Relaxed point defects in HfTa2C2 (Immm)

Each is one defect in a periodic cell, named by the atoms that it adds and removes. Nearby atoms may have rearranged, and its site needn't be the most stable one. Unless it was free, the lattice is the bulk crystal's, which may come from another functional.

One interstitial Fe atom (C30FeHf15Ta30, net moment 2.1 μB), relaxed in r2SCAN with the lattice free:
76
Lattice="0 0 9.92 -8.0332 -6.5168 -4.96 8.0332 -6.5168 4.96" pbc="T T T"
C -6.431 -6.524 -3.321
Ta -4.818 -6.531 -1.859
Ta -8.016 -6.518 -1.822
C -4.807 -8.694 -1.67
C -4.812 -4.37 -1.691
Hf -0.009 -13.024 -0.004
Hf -3.204 -8.694 -0.004
Hf -0.012 -8.694 -0.004
Hf -3.204 -4.64 -0.004
Hf -0.009 -4.364 -0.004
C 1.592 -8.694 1.623
C 1.602 -4.346 1.639
C -4.807 -8.694 1.662
C -1.602 -8.694 1.662
C -4.812 -4.37 1.682
C -1.597 -4.37 1.682
Ta 1.608 -10.869 1.813
Ta -8.016 -6.518 1.813
Ta 1.608 -6.518 1.813
Ta 1.598 -2.177 1.822
Ta -1.59 -10.856 1.851
Ta -4.818 -6.531 1.851
Ta -1.59 -6.531 1.851
Ta -1.591 -2.177 1.876
Ta -3.204 -8.694 3.135
Ta 0.027 -8.694 3.129
Ta 3.215 -8.694 3.075
Ta 0.017 -4.353 3.138
Ta 3.215 -4.34 3.101
Ta -3.204 -4.364 3.157
C 0.023 -10.863 3.313
C -6.431 -6.524 3.313
C -3.204 -6.53 3.317
C 0.023 -6.524 3.313
C 3.221 -6.501 3.269
C 0.033 -2.177 3.329
Hf -1.588 -10.855 4.956
Hf 1.634 -10.881 4.956
Fe 4.829 -8.694 4.956
Hf -4.821 -6.532 4.956
Hf -1.588 -6.532 4.956
Hf 1.634 -6.507 4.956
Hf 4.829 -6.231 4.956
Hf -1.587 -2.177 4.956
Hf 1.636 -2.177 4.956
C 0.023 -10.863 6.599
C -3.204 -6.53 6.595
C 0.023 -6.524 6.599
C 3.221 -6.501 6.642
C 6.437 -6.501 6.642
C 0.033 -2.177 6.583
Ta -3.204 -8.694 6.776
Ta 0.027 -8.694 6.782
Ta 3.215 -8.694 6.836
Ta -3.204 -4.364 6.755
Ta 0.017 -4.353 6.773
Ta 3.215 -4.34 6.811
Ta -1.591 -2.177 8.035
Ta -1.59 -10.856 8.061
Ta 1.608 -10.869 8.098
Ta -1.59 -6.531 8.061
Ta 1.608 -6.518 8.098
Ta 4.829 -6.507 8.117
Ta 1.598 -2.177 8.089
C -1.602 -8.694 8.25
C -1.597 -4.37 8.229
C 1.592 -8.694 8.289
C 4.829 -8.694 8.291
C 1.602 -4.346 8.273
C 4.829 -4.34 8.277
Hf 3.212 -8.694 9.916
Hf 3.213 -4.338 9.916
C 4.829 -8.694 11.54
C 4.829 -4.34 11.555
Ta 4.829 -6.507 11.715
C 6.437 -6.501 13.189
